Relaxed structures from a DFT study of an O vacancy near the interface of monoclinic HfO2(001) on amorphous SiO2

They can include metastable forms and reference structures, such as a clean host or a free molecule. Learned potentials proposed many of the starting structures, and made any amorphous part.

A periodic cell (Hf50O177Si39, charge +2), relaxed in HSE06:
266
Lattice="11.4649 0 0 0.1224 11.5557 0 0 0 26.6217" pbc="T T T"
O 10.49 1.834 0.107
O 0.529 4.082 0.052
O 2.879 8.644 0.087
O 7.939 8.844 0.111
O 3.443 11.324 0.103
O 1.188 6.739 0.221
O 6.131 4.148 0.319
O 2.78 2.297 0.521
O 9.635 5.293 0.542
O 0.59 9.308 0.502
O 7.449 0.26 0.63
Hf 5.684 11.4 0.649
O 5.464 7.011 0.756
Hf 3.553 6.781 0.916
Hf 9.999 9.017 0.959
Hf 0.779 2.236 1.212
Hf 7.741 4.493 1.24
Hf 9.119 0.794 1.398
Hf 4.702 3.189 1.384
Hf 2.395 10.097 1.543
Hf 0.123 5.59 1.575
Hf 6.818 8.003 1.668
O 1.189 0.318 1.796
O 8.293 2.691 1.824
O 3.601 4.911 1.774
O 5.831 9.732 1.89
O 10.629 7.36 2.019
O 5.458 1.461 2.384
O 10.118 10.698 2.408
O 0.895 3.78 2.545
O 7.738 6.171 2.468
O 3.27 8.356 2.574
O 10.815 1.75 2.744
O 8.608 8.673 2.726
O 6.293 4.03 2.835
O 1.648 6.27 2.85
O 3.832 10.961 2.804
O 3.51 2.844 3.231
O 10.317 5.118 3.239
O 8.134 0.561 3.292
O 1.226 9.73 3.269
O 5.876 7.58 3.494
Hf 0.323 11.55 3.643
Hf 7.126 2.288 3.672
Hf 2.607 4.617 3.684
Hf 9.487 6.966 3.695
Hf 4.82 9.344 3.735
Hf 3.955 1.051 4.025
Hf 10.844 3.354 4.143
Hf 1.756 7.935 4.12
Hf 8.654 10.304 4.085
Hf 6.303 5.692 4.159
O 1.923 0.764 4.451
O 8.839 3.041 4.517
O 4.308 5.385 4.499
O 6.641 10.034 4.461
O 11.217 7.555 4.588
O 5.842 1.306 5.054
O 1.286 3.632 5.112
O 8.198 5.924 5.124
O 10.527 10.549 5.06
O 3.628 8.239 5.175
O 11.136 1.464 5.345
O 6.577 3.764 5.398
O 2.053 6.074 5.437
O 8.94 8.377 5.382
O 4.359 10.707 5.362
O 3.58 2.058 5.913
O 1.353 9.002 5.927
O 8.266 11.3 5.936
O 10.482 4.386 5.97
O 5.947 6.59 6.06
Hf 1.581 1.742 6.274
Hf 8.464 4.054 6.327
Hf 10.844 8.628 6.327
Hf 6.27 10.969 6.273
Hf 3.925 6.358 6.358
Hf 9.887 0.424 6.698
Hf 5.303 2.737 6.714
Hf 3.097 9.653 6.743
Hf 0.749 5.075 6.769
Hf 7.697 7.337 6.769
O 8.951 2.237 7.147
O 6.703 9.118 7.099
O 2.179 11.471 7.13
O 4.345 4.521 7.168
O 11.313 6.872 7.263
O 6.183 1.049 7.682
O 1.626 3.376 7.732
O 10.873 10.287 7.662
O 8.564 5.659 7.778
O 3.991 7.959 7.79
O 0.093 1.291 7.945
O 4.773 10.519 7.939
O 7 3.624 7.996
O 9.342 8.195 8.046
O 2.441 5.937 8.059
O 8.82 0.09 8.538
O 1.989 9.278 8.54
O 4.223 2.385 8.587
O 11.142 4.732 8.638
O 6.648 7.023 8.692
Hf 7.874 1.867 8.886
Hf 3.306 4.2 8.943
Hf 5.684 8.8 8.892
Hf 1.062 11.095 8.872
Hf 10.218 6.525 9.064
Hf 4.673 0.55 9.299
Hf 0.081 2.897 9.335
Hf 9.378 9.835 9.339
Hf 7.093 5.191 9.414
Hf 2.473 7.529 9.425
O 7.394 9.555 9.71
O 2.683 0.1 9.869
O 9.592 2.464 9.865
O 5.082 4.869 9.858
O 0.536 7.135 9.959
O 11.252 10.109 10.218
O 6.535 0.823 10.271
O 1.991 3.098 10.315
O 8.945 5.362 10.388
O 4.398 7.723 10.442
O 0.397 1.014 10.511
O 7.29 3.276 10.541
O 5.128 10.167 10.487
O 2.816 5.544 10.639
O 9.675 7.907 10.771
O 4.262 1.496 11.159
O 2.158 8.966 11.227
O 8.972 10.913 11.156
O 11.24 3.843 11.263
Hf 2.237 1.386 11.407
O 6.705 6.085 11.544
Hf 9.186 3.655 11.572
Hf 4.724 5.805 11.641
Hf 7.038 10.455 11.562
Hf 6.122 2.164 11.824
Hf 0.099 8.226 11.751
Hf 10.752 11.486 11.825
Hf 3.96 9.209 11.853
Hf 1.503 4.616 12.059
Hf 8.374 7.053 12.404
O 7.349 8.739 12.362
O 5.004 3.827 12.496
O 1.513 6.864 12.572
O 11.044 9.823 12.736
O 2.515 2.907 12.85
O 7.188 0.617 12.887
O 9.698 1.532 12.856
O 1.062 0.433 12.966
O 7.67 2.99 13.012
O 4.079 7.574 13.025
O 5.2 10.626 12.956
O 9.307 4.974 13.08
O 10.491 7.074 13.179
O 3.264 5.304 13.296
O 4.762 1.633 13.634
Si 3.96 3.139 13.578
Si 2.739 6.806 13.627
Si 8.283 1.622 13.652
O 0.429 4.803 13.662
Si 10.534 5.594 13.966
Si 5.016 0.087 14.238
O 1.753 9.747 14.203
O 8.128 7.002 14.375
Si 0.967 11.203 14.389
O 10.902 11.035 14.939
O 3.843 3.508 15.094
O 2.355 7.355 15.089
O 3.919 11.065 15.062
O 6.162 0.198 15.342
O 8.21 1.625 15.265
Si 1.687 8.769 15.532
O 9.027 9.182 15.53
O 10.365 5.378 15.553
O 1.556 0.38 15.657
Si 8.291 7.738 15.792
O 0.126 8.682 15.889
Si 10.43 9.834 15.959
Si 6.89 1.348 16.223
Si 2.926 11.129 16.324
O 5.991 2.699 16.368
O 6.829 7.913 16.419
Si 4.619 3.568 16.506
O 2.498 9.592 16.669
O 4.819 5.141 16.767
O 9.114 6.982 16.986
Si 10.287 5.877 17.097
O 10.348 10.428 17.436
O 0.224 6.555 17.531
O 3.433 0.334 17.569
O 3.573 2.967 17.557
O 4.617 7.685 17.627
O 7.183 0.764 17.686
Si 6.11 8.317 17.795
Si 4.247 6.131 17.928
O 6.295 9.907 17.89
O 2.669 5.977 18.12
O 10.029 4.732 18.245
Si 3.109 1.691 18.413
O 1.535 1.703 18.714
Si 7.051 11.069 18.721
Si 1.251 6.37 18.766
Si 10.121 10.609 19.023
O 5.03 5.646 19.247
O 6.685 7.688 19.182
O 8.518 10.667 19.289
O 10.761 0.397 19.462
O 1.385 7.729 19.606
O 4.024 1.701 19.716
Si 10.739 4.402 19.706
O 0.68 5.204 19.722
O 10.805 9.384 19.831
Si 0.413 1.482 19.869
O 6.011 11.379 19.91
O 11.058 2.855 19.985
Si 6.18 6.427 20.061
O 7.422 5.457 20.339
O 1.85 10.137 20.45
Si 0.763 8.927 20.468
Si 4.863 0.765 20.722
O 9.828 4.866 20.959
O 1.216 1.007 21.215
O 5.481 6.817 21.477
O 5.868 1.701 21.551
Si 8.357 5.008 21.577
Si 2.224 11.236 21.594
O 3.831 11.532 21.576
O 5.252 4.188 21.985
O 0.546 8.495 22.02
O 7.776 3.59 22.166
Si 6.275 3 22.39
Si 5.045 5.692 22.555
O 8.312 6.178 22.72
O 1.727 10.598 23.022
O 3.548 5.805 23.087
Si 0.751 9.325 23.392
O 6.07 2.488 23.925
O 5.996 5.833 23.856
Si 7.392 6.593 24.001
O 10.786 9.802 23.955
O 10.138 0.691 24.333
O 7.123 8.157 24.26
O 11.239 2.977 24.418
O 1.698 4.687 24.357
Si 3.215 5.164 24.541
O 8.286 10.405 24.495
O 3.533 1.421 24.593
O 1.333 8.393 24.583
O 10.695 5.487 24.768
Si 9.814 10.757 24.795
Si 4.806 2.428 24.9
O 4.122 3.877 24.942
Si 0.328 4.353 25.06
Si 11.092 1.608 25.206
O 8.128 6.017 25.335
Si 7.282 9.406 25.285
O 1.127 1.082 25.697
O 3.45 6.212 25.693
O 5.95 10.19 25.711
Si 9.673 6.198 25.784
Si 2.765 1.094 25.982
O 10.138 7.701 26.026
Si 1.382 8.213 26.179
O 5.2 1.82 26.378
O 9.969 10.76 26.42

A periodic cell (Hf50O177Si39, charge +1, net moment 1 μB), relaxed in HSE06:
266
Lattice="11.4649 0 0 0.1224 11.5557 0 0 0 26.6217" pbc="T T T"
O 10.495 1.829 0.111
O 0.53 4.078 0.056
O 2.878 8.64 0.089
O 7.941 8.837 0.111
O 3.45 11.321 0.101
O 1.182 6.734 0.217
O 6.144 4.146 0.318
O 2.782 2.294 0.521
O 9.637 5.29 0.536
O 0.59 9.304 0.507
O 7.454 0.258 0.624
Hf 5.688 11.401 0.666
O 5.456 7.013 0.759
Hf 3.546 6.779 0.938
Hf 9.999 9.013 0.969
Hf 0.783 2.23 1.222
Hf 7.75 4.487 1.248
Hf 9.121 0.789 1.405
Hf 4.715 3.188 1.392
Hf 2.401 10.094 1.548
Hf 0.126 5.584 1.583
Hf 6.818 7.994 1.673
O 1.192 0.313 1.789
O 8.303 2.685 1.823
O 3.609 4.903 1.771
O 5.843 9.73 1.891
O 10.628 7.352 2.013
O 5.464 1.451 2.376
O 10.122 10.691 2.404
O 0.902 3.774 2.549
O 7.74 6.166 2.467
O 3.276 8.353 2.57
O 10.819 1.744 2.745
O 8.612 8.666 2.724
O 6.298 4.02 2.834
O 1.663 6.266 2.836
O 3.843 10.958 2.797
O 3.528 2.845 3.236
O 10.32 5.112 3.236
O 8.137 0.555 3.288
O 1.236 9.73 3.269
O 5.881 7.577 3.493
Hf 0.33 11.549 3.65
Hf 7.135 2.285 3.684
Hf 2.613 4.614 3.694
Hf 9.488 6.963 3.704
Hf 4.828 9.342 3.743
Hf 3.962 1.048 4.032
Hf 1.76 7.929 4.125
Hf 8.659 10.298 4.093
Hf 10.851 3.349 4.154
Hf 6.307 5.687 4.171
O 1.929 0.774 4.433
O 8.847 3.034 4.516
O 4.313 5.383 4.492
O 6.647 10.026 4.464
O 11.219 7.553 4.576
O 5.852 1.308 5.047
O 1.297 3.629 5.113
O 8.205 5.925 5.122
O 10.534 10.548 5.051
O 3.633 8.241 5.164
O 11.145 1.461 5.345
O 6.591 3.767 5.395
O 2.057 6.069 5.426
O 8.945 8.377 5.379
O 4.369 10.71 5.358
O 3.589 2.041 5.918
O 1.355 8.98 5.92
O 8.272 11.299 5.928
O 10.49 4.381 5.965
O 5.948 6.588 6.057
Hf 1.588 1.733 6.283
Hf 8.473 4.051 6.337
Hf 10.847 8.617 6.335
Hf 6.276 10.961 6.287
Hf 3.923 6.35 6.371
Hf 9.894 0.416 6.704
Hf 5.311 2.742 6.721
Hf 3.099 9.649 6.739
Hf 0.762 5.062 6.784
Hf 7.693 7.343 6.783
O 8.965 2.234 7.145
O 6.708 9.121 7.11
O 2.15 11.449 7.081
O 4.348 4.519 7.156
O 11.308 6.853 7.247
O 10.87 10.277 7.646
O 6.198 1.044 7.672
O 1.644 3.355 7.731
O 8.561 5.654 7.774
O 3.99 7.956 7.773
O 4.777 10.515 7.94
O 0.099 1.281 7.956
O 7.012 3.62 7.994
O 2.441 5.922 8.048
O 9.345 8.186 8.041
O 8.813 0.075 8.523
O 1.988 9.282 8.51
O 4.271 2.411 8.58
O 11.151 4.703 8.632
O 6.651 7.03 8.686
Hf 7.9 1.866 8.896
Hf 5.66 8.798 8.924
Hf 1.069 11.093 8.871
Hf 3.311 4.195 8.966
Hf 10.223 6.505 9.063
Hf 4.697 0.57 9.294
Hf 9.36 9.826 9.345
Hf 0.144 2.88 9.369
Hf 7.097 5.197 9.42
Hf 2.468 7.544 9.438
O 7.376 9.532 9.739
O 2.7 0.169 9.752
O 5.086 4.906 9.85
O 9.628 2.424 9.883
O 0.519 7.113 9.932
O 11.229 10.12 10.196
O 6.572 0.833 10.263
O 2.031 3.096 10.327
O 8.956 5.353 10.386
O 4.372 7.761 10.411
O 0.453 0.981 10.545
O 7.318 3.288 10.53
O 5.122 10.205 10.512
O 2.813 5.562 10.626
O 9.673 7.896 10.754
O 4.304 1.514 11.137
O 2.08 8.914 11.139
O 8.962 10.929 11.146
O 11.258 3.852 11.256
Hf 2.299 1.218 11.503
O 6.71 6.127 11.524
Hf 9.21 3.64 11.57
Hf 4.712 5.911 11.606
Hf 7.043 10.449 11.596
Hf 0.094 8.225 11.722
Hf 6.135 2.184 11.805
Hf 10.746 11.498 11.82
Hf 3.83 9.447 11.871
Hf 1.547 4.575 12.037
Hf 8.392 7.043 12.411
O 7.469 8.767 12.412
O 5.018 3.858 12.458
O 1.478 6.861 12.549
O 11.04 9.826 12.717
O 9.688 1.561 12.85
O 7.198 0.633 12.894
O 2.554 2.882 12.851
O 7.667 3.015 13.014
O 3.994 7.727 12.985
O 5.299 10.597 13.019
O 0.926 0.509 13.05
O 9.345 4.949 13.079
O 10.488 7.069 13.191
O 3.307 5.383 13.253
Si 4.005 3.152 13.544
O 4.821 1.66 13.621
Si 2.723 6.869 13.576
Si 8.277 1.647 13.65
O 0.469 4.783 13.65
Si 10.577 5.577 13.948
Si 5.034 0.111 14.234
O 1.709 9.772 14.208
O 8.092 6.937 14.383
Si 0.89 11.21 14.422
O 10.827 11.002 14.964
O 3.866 11.184 15.018
O 3.897 3.559 15.056
O 2.325 7.362 15.062
O 8.199 1.643 15.268
O 6.141 0.208 15.383
O 10.403 5.363 15.542
Si 1.685 8.777 15.522
O 9.019 9.105 15.552
O 1.472 0.347 15.722
Si 8.262 7.671 15.793
O 0.139 8.688 15.941
Si 10.401 9.793 15.983
Si 6.89 1.361 16.234
Si 2.906 11.141 16.304
O 5.994 2.712 16.402
O 6.808 7.88 16.432
Si 4.619 3.581 16.491
O 2.552 9.582 16.634
O 4.816 5.146 16.8
O 9.068 6.898 16.991
Si 10.279 5.837 17.084
O 3.542 2.96 17.506
O 10.289 10.39 17.459
O 3.414 0.327 17.566
O 0.189 6.549 17.551
O 7.2 0.77 17.696
O 4.601 7.695 17.651
Si 6.101 8.315 17.801
Si 4.227 6.14 17.943
O 6.311 9.903 17.888
O 2.647 5.982 18.119
O 10.037 4.681 18.23
Si 3.094 1.696 18.386
O 1.524 1.714 18.712
Si 7.048 11.075 18.722
Si 1.228 6.364 18.769
Si 10.099 10.6 19.041
O 6.671 7.693 19.197
O 4.992 5.664 19.278
O 8.5 10.678 19.332
O 10.758 0.388 19.45
O 1.362 7.72 19.614
O 4.013 1.722 19.69
Si 10.731 4.385 19.701
O 0.67 5.19 19.726
Si 0.405 1.474 19.864
O 10.786 9.384 19.862
O 5.988 11.386 19.894
O 11.045 2.841 20.005
Si 6.16 6.435 20.073
O 7.399 5.455 20.335
O 1.842 10.128 20.449
Si 0.751 8.92 20.478
Si 4.846 0.782 20.699
O 9.81 4.865 20.941
O 1.204 0.998 21.21
O 5.851 1.716 21.53
O 5.481 6.829 21.498
Si 8.342 5.01 21.567
Si 2.217 11.232 21.588
O 3.82 11.544 21.556
O 5.242 4.198 21.992
O 0.549 8.487 22.03
O 7.765 3.591 22.159
Si 6.263 3.003 22.386
Si 5.042 5.699 22.571
O 8.303 6.182 22.708
O 1.731 10.595 23.019
O 3.546 5.817 23.103
Si 0.753 9.324 23.398
O 6.065 2.479 23.915
O 6 5.832 23.866
O 10.786 9.805 23.95
Si 7.395 6.598 23.999
O 10.138 0.69 24.336
O 7.122 8.161 24.258
O 11.239 2.974 24.422
O 1.703 4.675 24.36
O 8.288 10.402 24.495
O 3.533 1.422 24.594
Si 3.215 5.165 24.554
O 1.335 8.395 24.588
O 10.704 5.486 24.766
Si 9.815 10.755 24.799
Si 4.807 2.426 24.903
O 4.131 3.879 24.936
Si 0.331 4.349 25.066
Si 11.095 1.603 25.212
O 8.14 6.019 25.323
Si 7.281 9.407 25.291
O 1.131 1.074 25.69
O 3.445 6.207 25.708
O 5.951 10.192 25.714
Si 9.681 6.2 25.783
Si 2.768 1.092 25.985
O 10.142 7.705 26.019
Si 1.381 8.21 26.186
O 5.205 1.822 26.376
O 9.973 10.754 26.419

A periodic cell (Hf50O177Si39), relaxed in HSE06:
266
Lattice="11.4649 0 0 0.1224 11.5557 0 0 0 26.6217" pbc="T T T"
O 10.503 1.825 0.112
O 0.532 4.076 0.055
O 2.877 8.638 0.088
O 7.943 8.833 0.108
O 3.458 11.32 0.096
O 1.176 6.732 0.21
O 6.16 4.148 0.316
O 2.784 2.294 0.516
O 9.64 5.292 0.527
O 0.591 9.305 0.51
O 7.459 0.257 0.62
Hf 5.692 11.403 0.682
O 5.45 7.018 0.761
Hf 3.542 6.778 0.954
Hf 10.001 9.011 0.976
Hf 0.788 2.227 1.227
Hf 7.761 4.482 1.254
Hf 9.125 0.786 1.411
Hf 4.729 3.189 1.397
Hf 0.129 5.582 1.586
Hf 2.408 10.094 1.552
Hf 6.821 7.988 1.677
O 1.2 0.312 1.784
O 8.316 2.682 1.822
O 3.619 4.896 1.763
O 5.858 9.73 1.892
O 10.63 7.348 2.007
O 5.472 1.444 2.368
O 10.128 10.687 2.4
O 0.908 3.772 2.545
O 7.744 6.163 2.464
O 3.285 8.354 2.564
O 10.826 1.739 2.745
O 8.617 8.663 2.722
O 6.306 4.012 2.832
O 1.68 6.266 2.817
O 3.855 10.957 2.79
O 3.542 2.845 3.233
O 10.326 5.109 3.229
O 8.142 0.551 3.284
O 1.245 9.731 3.264
O 5.889 7.576 3.491
Hf 7.145 2.283 3.695
Hf 2.62 4.612 3.697
Hf 9.494 6.963 3.712
Hf 4.838 9.344 3.749
Hf 0.339 11.549 3.658
Hf 3.971 1.047 4.038
Hf 1.768 7.928 4.127
Hf 8.665 10.295 4.102
Hf 10.859 3.347 4.16
Hf 6.316 5.685 4.177
O 1.938 0.774 4.423
O 8.857 3.026 4.516
O 4.321 5.385 4.478
O 6.656 10.022 4.466
O 11.227 7.552 4.567
O 5.862 1.311 5.041
O 10.543 10.551 5.046
O 1.306 3.63 5.101
O 8.216 5.925 5.117
O 3.638 8.247 5.15
O 11.156 1.461 5.347
O 6.605 3.77 5.393
O 2.065 6.069 5.409
O 8.956 8.38 5.375
O 4.383 10.715 5.355
O 3.598 2.035 5.912
O 1.361 8.976 5.91
O 8.281 11.298 5.925
O 10.497 4.378 5.956
O 5.955 6.59 6.047
Hf 1.596 1.73 6.294
Hf 8.483 4.047 6.349
Hf 10.855 8.613 6.343
Hf 6.285 10.955 6.304
Hf 3.926 6.35 6.371
Hf 9.905 0.411 6.717
Hf 5.318 2.744 6.728
Hf 3.104 9.652 6.741
Hf 0.773 5.054 6.788
Hf 7.698 7.343 6.791
O 8.978 2.231 7.148
O 4.362 4.523 7.136
O 6.72 9.121 7.114
O 2.152 11.448 7.07
O 11.312 6.846 7.234
O 10.875 10.271 7.641
O 6.207 1.041 7.666
O 1.652 3.344 7.706
O 3.995 7.962 7.744
O 8.57 5.647 7.765
O 4.786 10.511 7.944
O 0.107 1.271 7.966
O 7.023 3.614 7.995
O 2.448 5.918 8.03
O 9.352 8.181 8.037
O 8.809 0.063 8.517
O 1.995 9.287 8.491
O 4.286 2.422 8.569
O 11.156 4.689 8.618
O 6.668 7.027 8.67
Hf 7.912 1.861 8.909
Hf 5.649 8.786 8.945
Hf 1.084 11.091 8.887
Hf 3.321 4.209 8.976
Hf 10.233 6.495 9.064
Hf 4.697 0.582 9.3
Hf 0.178 2.878 9.389
Hf 7.1 5.198 9.431
Hf 2.489 7.55 9.448
Hf 9.352 9.818 9.357
O 2.713 0.196 9.721
O 7.366 9.517 9.758
O 9.644 2.396 9.896
O 5.099 4.893 9.854
O 0.521 7.104 9.917
O 11.222 10.117 10.19
O 6.58 0.835 10.261
O 2.022 3.207 10.285
O 4.417 7.68 10.321
O 8.97 5.345 10.378
O 7.335 3.284 10.529
O 5.104 10.209 10.534
O 0.495 0.957 10.572
O 2.825 5.604 10.618
O 9.677 7.892 10.741
O 4.315 1.536 11.129
O 2.086 8.895 11.09
O 8.957 10.933 11.144
O 11.256 3.853 11.255
O 6.728 6.141 11.503
Hf 2.35 1.067 11.599
Hf 9.223 3.628 11.574
Hf 4.709 5.981 11.582
Hf 7.041 10.442 11.616
Hf 0.106 8.238 11.699
Hf 6.133 2.197 11.801
Hf 10.748 11.513 11.82
Hf 3.743 9.662 11.919
Hf 1.575 4.561 12.009
Hf 8.405 7.039 12.409
O 7.532 8.78 12.438
O 5.024 3.864 12.456
O 1.455 6.877 12.539
O 11.044 9.834 12.71
O 9.675 1.585 12.842
O 2.562 2.873 12.844
O 7.2 0.647 12.893
O 7.656 3.035 13.025
O 3.943 7.818 12.963
O 0.832 0.56 13.118
O 9.359 4.945 13.077
O 5.354 10.582 13.063
O 3.321 5.432 13.22
O 10.483 7.074 13.192
Si 4.009 3.154 13.528
Si 2.719 6.914 13.543
O 4.814 1.658 13.632
Si 8.267 1.666 13.648
O 0.488 4.778 13.633
Si 10.602 5.574 13.927
Si 5.02 0.111 14.246
O 1.673 9.779 14.233
O 8.064 6.905 14.382
Si 0.849 11.212 14.449
O 3.913 3.592 15.037
O 2.304 7.358 15.05
O 10.792 10.98 15.003
O 3.872 11.162 15.055
O 8.195 1.657 15.271
O 6.129 0.227 15.397
O 10.425 5.362 15.528
Si 1.663 8.764 15.524
O 8.997 9.067 15.568
O 1.453 0.331 15.753
Si 8.237 7.634 15.788
O 0.119 8.661 15.961
Si 10.377 9.758 15.999
Si 6.887 1.375 16.233
Si 2.888 11.117 16.318
O 5.993 2.726 16.418
O 6.788 7.857 16.44
Si 4.611 3.586 16.479
O 2.529 9.559 16.649
O 4.804 5.145 16.824
O 9.034 6.849 16.988
Si 10.268 5.815 17.068
O 3.524 2.941 17.473
O 10.254 10.341 17.483
O 3.383 0.301 17.594
O 0.158 6.545 17.566
O 7.203 0.777 17.698
O 4.584 7.701 17.665
Si 6.089 8.314 17.802
O 6.314 9.902 17.885
Si 4.207 6.146 17.951
O 2.626 5.986 18.122
O 10.036 4.649 18.212
Si 3.076 1.693 18.373
O 1.507 1.732 18.711
Si 7.039 11.083 18.717
Si 1.206 6.357 18.772
Si 10.079 10.59 19.054
O 6.654 7.699 19.204
O 4.958 5.679 19.298
O 10.752 0.379 19.437
O 8.482 10.688 19.355
O 1.335 7.71 19.624
O 3.994 1.739 19.682
Si 10.717 4.372 19.689
O 0.659 5.173 19.724
Si 0.39 1.47 19.858
O 10.763 9.386 19.898
O 5.968 11.397 19.879
O 11.021 2.83 20.016
Si 6.14 6.443 20.078
O 7.375 5.453 20.328
Si 0.735 8.914 20.489
O 1.83 10.118 20.45
Si 4.828 0.795 20.684
O 9.791 4.868 20.921
O 1.188 0.99 21.204
O 5.834 1.726 21.52
O 5.478 6.838 21.511
O 3.807 11.55 21.542
Si 8.327 5.013 21.555
Si 2.206 11.229 21.582
O 5.233 4.206 21.997
O 0.55 8.479 22.041
O 7.754 3.593 22.149
Si 6.252 3.007 22.381
Si 5.038 5.707 22.582
O 8.294 6.188 22.692
O 1.728 10.595 23.016
O 3.544 5.828 23.114
Si 0.752 9.325 23.404
O 6.064 2.475 23.908
O 6.004 5.835 23.87
O 10.784 9.809 23.945
Si 7.398 6.605 23.993
O 10.139 0.691 24.337
O 7.121 8.167 24.253
O 11.239 2.972 24.423
O 1.708 4.665 24.36
O 8.288 10.403 24.494
O 3.536 1.425 24.593
Si 3.215 5.166 24.564
O 1.336 8.4 24.592
O 10.713 5.488 24.761
Si 9.814 10.755 24.802
Si 4.811 2.427 24.905
O 4.141 3.883 24.93
Si 0.334 4.346 25.069
Si 11.1 1.601 25.215
O 8.152 6.025 25.306
Si 7.281 9.41 25.296
O 1.137 1.067 25.679
O 3.441 6.206 25.717
O 5.952 10.195 25.717
Si 9.69 6.205 25.779
Si 2.772 1.091 25.985
O 10.148 7.71 26.012
Si 1.38 8.211 26.191
O 5.212 1.826 26.375
O 9.976 10.752 26.418
